Relaxed structures from a DFT study of CN adsorbed on Si-terminated CoSi2(111)

They can include metastable forms and reference structures, such as a clean host or a free molecule. Learned potentials proposed many of the starting structures, and made any amorphous part.

A slab (CCo36NSi72), relaxed in rev-vdW-DF2 with the first 54 atoms held:
110
Lattice="11.3475 0 0 -5.6737 9.8272 0 0 0 27.5" pbc="T T F"
Si 0 2.184 6
Si 3.783 2.184 6
Si 7.565 2.184 6
Si -1.891 5.46 6
Si 1.891 5.46 6
Si 5.674 5.46 6
Si -3.782 8.735 6
Si 0 8.735 6
Si 3.783 8.735 6
Co 1.891 1.092 6.772
Co 5.674 1.092 6.772
Co 9.456 1.092 6.772
Co 0 4.368 6.772
Co 3.783 4.368 6.772
Co 7.565 4.368 6.772
Co -1.891 7.643 6.772
Co 1.891 7.643 6.772
Co 5.674 7.643 6.772
Si 0 0 7.544
Si 3.783 0 7.544
Si 7.565 0 7.544
Si -1.891 3.276 7.544
Si 1.891 3.276 7.544
Si 5.674 3.276 7.544
Si -3.783 6.552 7.544
Si 0 6.552 7.544
Si 3.783 6.552 7.544
Si 1.891 1.092 9.088
Si 5.674 1.092 9.088
Si 9.456 1.092 9.088
Si 0 4.368 9.088
Si 3.783 4.368 9.088
Si 7.565 4.368 9.088
Si -1.891 7.643 9.088
Si 1.891 7.643 9.088
Si 5.674 7.643 9.088
Co 0 0 9.861
Co 3.783 0 9.861
Co 7.565 0 9.861
Co -1.891 3.276 9.861
Co 1.891 3.276 9.861
Co 5.674 3.276 9.861
Co -3.783 6.552 9.861
Co 0 6.552 9.861
Co 3.783 6.552 9.861
Si 0 2.184 10.633
Si 3.783 2.184 10.633
Si 7.565 2.184 10.633
Si -1.891 5.46 10.633
Si 1.891 5.46 10.633
Si 5.674 5.46 10.633
Si -3.782 8.735 10.633
Si 0 8.735 10.633
Si 3.783 8.735 10.633
Si -1.874 3.254 12.197
Si 1.929 3.254 12.193
Si 5.703 3.253 12.194
Si -3.751 6.533 12.188
Si 0.028 6.548 12.197
Si 3.809 6.53 12.188
Si -5.642 9.815 12.188
Si -1.856 9.813 12.194
Si 1.919 9.811 12.188
Co 0.03 2.173 12.93
Co 3.816 2.165 12.948
Co -1.865 5.445 12.938
Co 1.916 5.44 12.929
Co 5.702 5.442 12.926
Co -3.753 8.719 12.926
Co 3.81 8.72 12.921
Co 7.577 2.157 12.963
Co 0.029 8.739 12.963
Si 1.913 1.076 13.713
Si 9.478 1.076 13.701
Si 7.585 4.349 13.715
Si 0.021 4.356 13.712
Si 3.807 4.357 13.713
Si -1.865 7.636 13.715
Si 1.916 7.633 13.701
Si 5.701 7.628 13.693
Si 5.689 1.084 13.782
Si 0.014 2.17 15.244
Si 1.911 5.455 15.244
Si 5.697 5.456 15.23
Si -3.767 8.718 15.23
Si 3.849 8.698 15.215
Si 7.575 2.14 15.289
Si 3.791 2.179 15.263
Si -1.871 5.448 15.255
Si 0.044 8.75 15.288
Co 1.901 1.089 16.021
Co 9.478 1.061 15.995
Co 7.589 4.344 16.016
Co 0.021 4.356 16.018
Co 3.791 4.362 16.021
Co -1.858 7.635 16.016
Co 1.93 7.64 15.995
Co 5.713 7.621 16.001
Co 5.647 1.108 16.192
Si -1.869 3.254 16.682
Si 1.892 3.276 16.704
Si 5.681 3.368 16.688
Si -3.758 6.538 16.703
Si 0.03 6.544 16.682
Si 3.808 6.551 16.692
Si -5.66 9.807 16.692
Si -1.967 9.775 16.688
Si 2.051 9.735 16.816
C 6.203 0.785 17.883
N 7.019 0.313 18.64

A slab (CCo36NSi72), relaxed in rev-vdW-DF2 with the first 54 atoms held:
110
Lattice="11.3475 0 0 -5.6737 9.8272 0 0 0 27.5" pbc="T T F"
Si 0 2.184 6
Si 3.783 2.184 6
Si 7.565 2.184 6
Si -1.891 5.46 6
Si 1.891 5.46 6
Si 5.674 5.46 6
Si -3.782 8.735 6
Si 0 8.735 6
Si 3.783 8.735 6
Co 1.891 1.092 6.772
Co 5.674 1.092 6.772
Co 9.456 1.092 6.772
Co 0 4.368 6.772
Co 3.783 4.368 6.772
Co 7.565 4.368 6.772
Co -1.891 7.643 6.772
Co 1.891 7.643 6.772
Co 5.674 7.643 6.772
Si 0 0 7.544
Si 3.783 0 7.544
Si 7.565 0 7.544
Si -1.891 3.276 7.544
Si 1.891 3.276 7.544
Si 5.674 3.276 7.544
Si -3.783 6.552 7.544
Si 0 6.552 7.544
Si 3.783 6.552 7.544
Si 1.891 1.092 9.088
Si 5.674 1.092 9.088
Si 9.456 1.092 9.088
Si 0 4.368 9.088
Si 3.783 4.368 9.088
Si 7.565 4.368 9.088
Si -1.891 7.643 9.088
Si 1.891 7.643 9.088
Si 5.674 7.643 9.088
Co 0 0 9.861
Co 3.783 0 9.861
Co 7.565 0 9.861
Co -1.891 3.276 9.861
Co 1.891 3.276 9.861
Co 5.674 3.276 9.861
Co -3.783 6.552 9.861
Co 0 6.552 9.861
Co 3.783 6.552 9.861
Si 0 2.184 10.633
Si 3.783 2.184 10.633
Si 7.565 2.184 10.633
Si -1.891 5.46 10.633
Si 1.891 5.46 10.633
Si 5.674 5.46 10.633
Si -3.782 8.735 10.633
Si 0 8.735 10.633
Si 3.783 8.735 10.633
Si -1.857 3.26 12.188
Si 1.922 3.26 12.189
Si 5.708 3.264 12.191
Si -3.746 6.528 12.198
Si 0.031 6.524 12.197
Si 3.81 6.53 12.197
Si -5.642 9.817 12.194
Si -1.863 9.806 12.189
Si 1.928 9.81 12.188
Co 0.031 2.18 12.947
Co 3.812 2.17 12.922
Co 7.599 2.171 12.928
Co 5.702 5.445 12.938
Co -3.756 8.717 12.937
Co 0.03 8.718 12.924
Co 3.815 8.718 12.937
Co -1.859 5.434 12.959
Co 1.916 5.436 12.951
Si 1.918 1.083 13.707
Si 5.698 1.079 13.69
Si 9.483 1.084 13.713
Si 3.805 4.35 13.728
Si 7.587 4.352 13.731
Si -1.866 7.627 13.706
Si 1.916 7.628 13.709
Si 5.698 7.628 13.723
Si 0.025 4.358 13.759
Si 0.024 2.172 15.242
Si 3.834 2.155 15.22
Si 7.558 2.154 15.225
Si 0.024 8.728 15.231
Si -1.871 5.417 15.281
Si 1.924 5.427 15.27
Si 5.697 5.435 15.256
Si -3.766 8.738 15.255
Si 3.813 8.738 15.253
Co 1.91 1.105 16.01
Co 5.696 1.065 15.998
Co 9.477 1.098 16.016
Co 3.805 4.342 16.044
Co 7.578 4.343 16.047
Co -1.887 7.624 16.004
Co 1.933 7.628 16.01
Co 5.694 7.628 16.03
Co 0.028 4.376 16.095
Si 0.019 6.65 16.642
Si 5.683 3.244 16.705
Si -3.773 6.542 16.698
Si 3.806 6.535 16.699
Si -5.656 9.82 16.691
Si -1.88 9.814 16.686
Si 1.907 9.814 16.692
Si 2.02 3.212 16.802
Si 9.354 3.223 16.816
C -0.536 3.655 17.925
N 0.686 3.704 18.039

A slab (CCo36NSi72), relaxed in rev-vdW-DF2 with the first 54 atoms held:
110
Lattice="11.3475 0 0 -5.6737 9.8272 0 0 0 27.5" pbc="T T F"
Si 0 2.184 6
Si 3.783 2.184 6
Si 7.565 2.184 6
Si -1.891 5.46 6
Si 1.891 5.46 6
Si 5.674 5.46 6
Si -3.782 8.735 6
Si 0 8.735 6
Si 3.783 8.735 6
Co 1.891 1.092 6.772
Co 5.674 1.092 6.772
Co 9.456 1.092 6.772
Co 0 4.368 6.772
Co 3.783 4.368 6.772
Co 7.565 4.368 6.772
Co -1.891 7.643 6.772
Co 1.891 7.643 6.772
Co 5.674 7.643 6.772
Si 0 0 7.544
Si 3.783 0 7.544
Si 7.565 0 7.544
Si -1.891 3.276 7.544
Si 1.891 3.276 7.544
Si 5.674 3.276 7.544
Si -3.783 6.552 7.544
Si 0 6.552 7.544
Si 3.783 6.552 7.544
Si 1.891 1.092 9.088
Si 5.674 1.092 9.088
Si 9.456 1.092 9.088
Si 0 4.368 9.088
Si 3.783 4.368 9.088
Si 7.565 4.368 9.088
Si -1.891 7.643 9.088
Si 1.891 7.643 9.088
Si 5.674 7.643 9.088
Co 0 0 9.861
Co 3.783 0 9.861
Co 7.565 0 9.861
Co -1.891 3.276 9.861
Co 1.891 3.276 9.861
Co 5.674 3.276 9.861
Co -3.783 6.552 9.861
Co 0 6.552 9.861
Co 3.783 6.552 9.861
Si 0 2.184 10.633
Si 3.783 2.184 10.633
Si 7.565 2.184 10.633
Si -1.891 5.46 10.633
Si 1.891 5.46 10.633
Si 5.674 5.46 10.633
Si -3.782 8.735 10.633
Si 0 8.735 10.633
Si 3.783 8.735 10.633
Si -1.868 3.262 12.196
Si 1.926 3.261 12.188
Si 5.706 3.261 12.187
Si -3.752 6.531 12.19
Si 0.027 6.529 12.197
Si 3.818 6.531 12.194
Si -5.646 9.807 12.188
Si -1.854 9.807 12.191
Si 1.92 9.816 12.197
Co 0.028 2.169 12.922
Co 3.817 2.168 12.928
Co 1.922 5.444 12.938
Co 5.711 5.441 12.949
Co -3.753 8.718 12.924
Co 0.029 8.716 12.938
Co 3.809 8.718 12.938
Co 7.586 2.178 12.956
Co -1.872 5.444 12.951
Si 1.914 1.079 13.691
Si 5.696 1.077 13.73
Si 9.478 1.081 13.705
Si 0.022 4.355 13.708
Si 3.812 4.352 13.715
Si -1.871 7.631 13.729
Si 1.913 7.631 13.723
Si 5.701 7.631 13.71
Si 7.591 4.353 13.756
Si 0.03 2.166 15.228
Si 3.776 2.153 15.225
Si 5.696 5.447 15.242
Si -3.759 8.755 15.223
Si 7.563 2.181 15.278
Si 1.933 5.442 15.254
Si -1.88 5.463 15.269
Si 0.015 8.724 15.255
Si 3.818 8.705 15.256
Co 1.902 1.087 15.998
Co 5.682 1.075 16.045
Co 9.465 1.066 16
Co 3.823 4.343 16.018
Co 0.029 4.372 16.008
Co -1.88 7.637 16.046
Co 1.912 7.628 16.031
Co 5.716 7.615 16.015
Co 7.606 4.349 16.092
Si -1.781 3.212 16.636
Si 1.906 3.266 16.693
Si 0.014 6.549 16.699
Si 3.804 6.536 16.7
Si -5.661 9.815 16.687
Si -1.895 9.822 16.703
Si 1.905 9.811 16.692
Si 5.598 3.176 16.814
Si -3.752 6.665 16.808
C 6.7 4.225 17.92
N 7.35 5.261 18.036

A slab (CCo36NSi72), relaxed in rev-vdW-DF2 with the first 54 atoms held:
110
Lattice="11.3475 0 0 -5.6737 9.8272 0 0 0 27.5" pbc="T T F"
Si 0 2.184 6
Si 3.783 2.184 6
Si 7.565 2.184 6
Si -1.891 5.46 6
Si 1.891 5.46 6
Si 5.674 5.46 6
Si -3.782 8.735 6
Si 0 8.735 6
Si 3.783 8.735 6
Co 1.891 1.092 6.772
Co 5.674 1.092 6.772
Co 9.456 1.092 6.772
Co 0 4.368 6.772
Co 3.783 4.368 6.772
Co 7.565 4.368 6.772
Co -1.891 7.643 6.772
Co 1.891 7.643 6.772
Co 5.674 7.643 6.772
Si 0 0 7.544
Si 3.783 0 7.544
Si 7.565 0 7.544
Si -1.891 3.276 7.544
Si 1.891 3.276 7.544
Si 5.674 3.276 7.544
Si -3.783 6.552 7.544
Si 0 6.552 7.544
Si 3.783 6.552 7.544
Si 1.891 1.092 9.088
Si 5.674 1.092 9.088
Si 9.456 1.092 9.088
Si 0 4.368 9.088
Si 3.783 4.368 9.088
Si 7.565 4.368 9.088
Si -1.891 7.643 9.088
Si 1.891 7.643 9.088
Si 5.674 7.643 9.088
Co 0 0 9.861
Co 3.783 0 9.861
Co 7.565 0 9.861
Co -1.891 3.276 9.861
Co 1.891 3.276 9.861
Co 5.674 3.276 9.861
Co -3.783 6.552 9.861
Co 0 6.552 9.861
Co 3.783 6.552 9.861
Si 0 2.184 10.633
Si 3.783 2.184 10.633
Si 7.565 2.184 10.633
Si -1.891 5.46 10.633
Si 1.891 5.46 10.633
Si 5.674 5.46 10.633
Si -3.782 8.735 10.633
Si 0 8.735 10.633
Si 3.783 8.735 10.633
Si -1.856 3.257 12.193
Si 1.925 3.257 12.193
Si 5.707 3.256 12.187
Si -3.75 6.533 12.194
Si 0.033 6.532 12.193
Si 3.816 6.532 12.193
Si -5.642 9.809 12.177
Si -1.859 9.808 12.194
Si 1.925 9.806 12.192
Co 3.819 2.17 12.929
Co 7.59 2.169 12.928
Co -1.861 5.443 12.945
Co 1.92 5.443 12.945
Co 5.704 5.435 12.93
Co 0.03 8.716 12.945
Co 0.032 2.169 12.952
Co -3.752 8.717 12.952
Co 3.812 8.715 12.952
Si 1.919 1.079 13.685
Si 5.7 1.077 13.707
Si 9.478 1.079 13.681
Si 0.025 4.355 13.712
Si 3.808 4.353 13.709
Si 7.59 4.352 13.707
Si -1.865 7.628 13.711
Si 1.915 7.628 13.712
Si 5.699 7.625 13.684
Si 3.82 2.175 15.24
Si 7.579 2.175 15.241
Si 5.7 5.43 15.241
Si 0.027 2.169 15.283
Si -1.867 5.443 15.263
Si 1.92 5.443 15.263
Si -3.756 8.721 15.284
Si 0.026 8.723 15.263
Si 3.81 8.721 15.283
Co 1.931 1.088 15.962
Co 5.698 1.083 16.013
Co 9.466 1.087 15.957
Co 0.025 4.357 16.018
Co 3.811 4.35 16.015
Co 7.584 4.35 16.012
Co -1.865 7.629 16.017
Co 1.914 7.628 16.018
Co 5.698 7.611 15.961
Si -1.879 3.263 16.671
Si 1.918 3.263 16.673
Si 5.693 3.264 16.704
Si -3.769 6.534 16.671
Si 0.019 6.542 16.69
Si 3.807 6.535 16.671
Si -5.654 9.816 16.702
Si -1.87 9.825 16.674
Si 1.909 9.823 16.672
C -5.656 9.812 18.55
N -5.659 9.81 19.718
